Relaxed structures from a DFT study of the reaction Mg(C5H5)2(g) → MgC5H5* + C5H5* (dissociative adsorption; MgC5H5 goes to the In atom and C5H5 to the P atom) at two top atoms that surface each other across a trough (bare In and bare P) on clean InP(110)

They can include metastable forms and reference structures, such as a clean host or a free molecule. Learned potentials proposed many of the starting structures, and made any amorphous part.

A slab (H12In30P30), relaxed in r2SCAN+rVV10 with the first 24 atoms held:
72
Lattice="12.4857 0 0 0 11.7716 0 0 0 30" pbc="T T F"
H 0 1.01 6
H 4.162 1.01 6
H 8.324 1.01 6
H 0 6.896 6
H 4.162 6.896 6
H 8.324 6.896 6
H 2.081 3.589 6.261
H 6.243 3.589 6.261
H 10.405 3.589 6.261
H 2.081 9.475 6.261
H 6.243 9.475 6.261
H 10.405 9.475 6.261
In 0 0 7.429
In 4.162 0 7.429
In 8.324 0 7.429
P 2.081 4.414 7.429
P 6.243 4.414 7.429
P 10.405 4.414 7.429
In 0 5.886 7.429
In 4.162 5.886 7.429
In 8.324 5.886 7.429
P 2.081 10.3 7.429
P 6.243 10.3 7.429
P 10.405 10.3 7.429
P 0.003 1.39 9.533
P 4.162 1.391 9.533
P 8.323 1.394 9.529
In 2.082 2.869 9.482
In 6.241 2.868 9.481
In 10.407 2.864 9.478
P 0.001 7.279 9.531
P 4.162 7.277 9.533
P 8.323 7.278 9.531
In 2.083 8.753 9.479
In 6.241 8.754 9.481
In 10.405 8.752 9.48
P 2.081 4.306 11.597
P 6.243 4.305 11.593
P 10.406 4.303 11.59
In -0.001 5.79 11.575
In 4.161 5.791 11.581
In 8.326 5.786 11.573
P 2.083 10.188 11.594
P 6.245 10.195 11.592
P 10.406 10.192 11.593
In 0.003 11.674 11.579
In 4.161 11.676 11.58
In 8.327 11.678 11.574
P 0.001 1.394 13.662
P 4.162 1.396 13.663
P 8.324 1.394 13.66
In 6.244 2.87 13.746
In 10.404 2.868 13.744
P -0.001 7.28 13.659
P 4.163 7.281 13.664
P 8.324 7.279 13.658
In 2.081 8.753 13.747
In 6.244 8.757 13.743
In 10.402 8.753 13.744
In 2.081 2.869 13.751
In 0.004 5.391 15.32
In 4.167 5.389 15.323
In 8.328 5.39 15.316
In 0.002 11.274 15.322
In 4.164 11.274 15.319
In 8.326 11.275 15.32
P 2.083 4.147 15.972
P 6.247 4.147 15.97
P 10.408 4.149 15.968
P 2.083 10.032 15.971
P 6.245 10.032 15.968
P 10.405 10.032 15.97

A slab (C10H22In30MgP30), relaxed in r2SCAN+rVV10 with the first 24 atoms held:
93
Lattice="12.4857 0 0 0 11.7716 0 0 0 30" pbc="T T F"
H 0 1.01 6
H 4.162 1.01 6
H 8.324 1.01 6
H 0 6.896 6
H 4.162 6.896 6
H 8.324 6.896 6
H 2.081 3.589 6.261
H 6.243 3.589 6.261
H 10.405 3.589 6.261
H 2.081 9.475 6.261
H 6.243 9.475 6.261
H 10.405 9.475 6.261
In 0 0 7.429
In 4.162 0 7.429
In 8.324 0 7.429
P 2.081 4.414 7.429
P 6.243 4.414 7.429
P 10.405 4.414 7.429
In 0 5.886 7.429
In 4.162 5.886 7.429
In 8.324 5.886 7.429
P 2.081 10.3 7.429
P 6.243 10.3 7.429
P 10.405 10.3 7.429
P 0.002 1.393 9.531
P 4.162 1.375 9.549
P 8.324 1.389 9.531
In 2.091 2.86 9.476
In 6.238 2.857 9.476
In 10.402 2.863 9.476
P 0 7.277 9.533
P 4.164 7.279 9.529
P 8.324 7.281 9.53
In 2.082 8.751 9.473
In 6.243 8.755 9.479
In 10.406 8.753 9.482
P 2.084 4.306 11.586
P 6.254 4.298 11.588
P 10.393 4.305 11.586
In 4.175 5.774 11.561
In 8.322 5.8 11.58
In 12.478 5.775 11.571
P 2.082 10.191 11.584
P 6.247 10.197 11.588
P 10.404 10.193 11.6
In 0 11.673 11.575
In 4.167 11.676 11.627
In 8.324 11.681 11.584
P 0.003 1.429 13.639
P 4.202 7.269 13.64
P 4.171 1.372 13.707
P 8.321 1.394 13.672
In 2.118 2.869 13.735
In 6.23 2.863 13.739
In 10.393 2.88 13.74
P 8.311 7.288 13.667
P 12.469 7.257 13.657
In 2.095 8.669 13.656
In 10.4 8.75 13.746
In 6.241 8.805 13.756
In 4.188 5.394 15.305
In 8.331 5.395 15.324
In 12.481 5.384 15.34
In 8.295 11.275 15.337
In 12.413 11.332 15.296
P 2.078 10.124 15.717
In 4.184 11.523 15.679
P 2.098 4.169 15.944
P 6.253 4.144 15.972
P 10.402 4.137 15.978
P 6.23 10.035 15.977
P 10.39 10.043 15.977
H 12.254 7.634 17.107
H 4.456 1.784 17.372
H 1.793 1.822 17.57
C 3.846 0.965 17.747
H 2.113 6.465 17.824
C 2.441 1.068 17.994
C 0.316 7.775 18.031
Mg 1.908 9.515 18.143
C 1.559 7.2 18.391
C 4.34 11.67 18.566
H 5.374 11.37 18.658
C 2.084 0.092 18.916
C 12.407 8.659 19.064
H 11.496 9.24 19.08
C 3.267 11.12 19.266
H 1.106 11.753 19.371
C 1.931 7.725 19.656
C 0.918 8.623 20.072
H 3.351 10.383 20.056
H 2.814 7.456 20.216
H 0.9 9.174 21.001

A slab (C10H22In30MgP30), relaxed in r2SCAN+rVV10 with the first 24 atoms held:
93
Lattice="12.4857 0 0 0 11.7716 0 0 0 30" pbc="T T F"
H 0 1.01 6
H 4.162 1.01 6
H 8.324 1.01 6
H 0 6.896 6
H 4.162 6.896 6
H 8.324 6.896 6
H 2.081 3.589 6.261
H 6.243 3.589 6.261
H 10.405 3.589 6.261
H 2.081 9.475 6.261
H 6.243 9.475 6.261
H 10.405 9.475 6.261
In 0 0 7.429
In 4.162 0 7.429
In 8.324 0 7.429
P 2.081 4.414 7.429
P 6.243 4.414 7.429
P 10.405 4.414 7.429
In 0 5.886 7.429
In 4.162 5.886 7.429
In 8.324 5.886 7.429
P 2.081 10.3 7.429
P 6.243 10.3 7.429
P 10.405 10.3 7.429
P 0.002 1.387 9.533
P 4.163 1.379 9.546
P 8.324 1.391 9.531
In 2.088 2.859 9.472
In 6.239 2.863 9.48
In 10.406 2.864 9.477
P 0.001 7.284 9.529
P 4.162 7.27 9.536
P 8.321 7.281 9.529
In 6.236 8.749 9.474
In 2.089 8.751 9.477
In 10.401 8.75 9.477
P 2.081 4.31 11.573
P 6.254 4.312 11.589
P 10.405 4.321 11.579
In 0.005 5.797 11.575
In 4.169 5.783 11.588
In 8.325 5.805 11.582
P 2.086 10.187 11.595
P 6.239 10.184 11.587
P 10.393 10.18 11.6
In 4.168 11.674 11.614
In 8.315 11.671 11.575
In 12.476 11.651 11.568
P 8.31 1.402 13.647
P 12.473 1.412 13.616
P 4.173 1.406 13.67
In 2.092 2.862 13.705
In 6.23 2.895 13.747
In 10.385 2.871 13.711
P 4.19 7.218 13.693
P 0.013 7.283 13.671
P 8.314 7.284 13.677
In 2.138 8.71 13.703
In 6.225 8.775 13.745
In 10.409 8.744 13.753
In 12.449 5.348 15.278
In 8.304 5.385 15.328
In 8.33 11.292 15.309
In 12.4 11.367 15.327
In 4.15 5.399 15.493
In 4.216 11.561 15.613
P 2.077 10.194 15.773
P 2.032 4.105 15.909
P 6.256 10.071 15.937
P 6.254 4.114 16.004
P 10.38 4.121 15.956
P 10.399 10.04 15.989
H 4.746 7.764 16.481
H 2.11 7.085 16.551
C 2.762 7.211 17.4
C 4.156 7.52 17.354
H 4.856 1.514 17.48
H 2.209 1.958 17.488
C 4.097 0.817 17.832
C 2.717 1.156 18.005
Mg 2.991 9.419 18.008
C 2.353 7.239 18.749
C 4.593 7.731 18.69
C 4.379 11.504 18.724
C 2.16 0.296 18.934
H 5.356 11.079 18.91
H 5.599 7.994 18.981
H 1.362 7.015 19.116
H 1.133 0.296 19.269
C 3.189 11.19 19.404
C 3.489 7.559 19.542
H 3.115 10.517 20.254
H 3.502 7.637 20.619

A slab (C10H22In30MgP30), relaxed in r2SCAN+rVV10 with the first 24 atoms held:
93
Lattice="12.4857 0 0 0 11.7716 0 0 0 30" pbc="T T F"
H 0 1.01 6
H 4.162 1.01 6
H 8.324 1.01 6
H 0 6.896 6
H 4.162 6.896 6
H 8.324 6.896 6
H 2.081 3.589 6.261
H 6.243 3.589 6.261
H 10.405 3.589 6.261
H 2.081 9.475 6.261
H 6.243 9.475 6.261
H 10.405 9.475 6.261
In 0 0 7.429
In 4.162 0 7.429
In 8.324 0 7.429
P 2.081 4.414 7.429
P 6.243 4.414 7.429
P 10.405 4.414 7.429
In 0 5.886 7.429
In 4.162 5.886 7.429
In 8.324 5.886 7.429
P 2.081 10.3 7.429
P 6.243 10.3 7.429
P 10.405 10.3 7.429
P 4.162 1.384 9.537
P 8.324 1.397 9.528
P 12.484 1.39 9.54
In 2.084 2.857 9.473
In 6.238 2.859 9.474
In 10.405 2.864 9.478
P 4.164 7.283 9.523
P 8.326 7.269 9.54
P 12.482 7.278 9.526
In 2.078 8.753 9.477
In 6.251 8.756 9.485
In 10.4 8.758 9.486
In 4.174 5.77 11.545
P 2.08 4.3 11.589
P 6.243 4.28 11.602
P 10.398 4.284 11.609
In 8.317 5.779 11.59
In 12.472 5.769 11.554
P 2.081 10.205 11.573
P 6.257 10.213 11.585
P 10.397 10.213 11.592
In 0.001 11.686 11.602
In 4.167 11.679 11.6
In 8.325 11.705 11.59
P 4.196 7.335 13.567
P 12.474 7.327 13.579
P 4.157 1.308 13.717
P 0.014 1.356 13.732
P 8.319 1.395 13.702
In 2.115 2.812 13.697
P 8.3 7.288 13.661
In 2.102 8.775 13.713
In 10.377 8.772 13.734
In 6.202 2.831 13.75
In 10.421 2.843 13.765
In 6.246 8.835 13.765
In 8.327 5.402 15.319
In 4.273 5.529 15.263
In 12.387 5.513 15.273
In 0.023 11.183 15.377
In 8.287 11.263 15.365
In 4.057 11.385 15.677
P 2.094 4.377 15.765
P 6.236 4.164 15.973
P 10.415 4.166 15.989
P 2.051 9.87 15.975
P 6.209 10.039 16.005
P 10.373 10.007 15.98
H 4.089 2.117 16.715
H 1.357 1.715 16.785
C 3.533 1.393 17.306
C 2.095 1.335 17.484
Mg 2.454 3.488 18.158
C 4.103 0.583 18.337
H 5.161 0.497 18.541
C 1.844 0.459 18.552
H 2.425 6.536 18.664
H 0.863 0.163 18.898
C 3.065 0.001 19.067
H 4.771 5.278 19.058
C 2.568 5.607 19.198
C 3.802 4.942 19.397
C 1.551 4.845 19.824
H 0.501 5.099 19.868
H 3.185 11.089 19.894
C 3.551 3.77 20.161
C 2.161 3.712 20.427
H 4.29 3.056 20.492
H 1.657 2.945 20.997
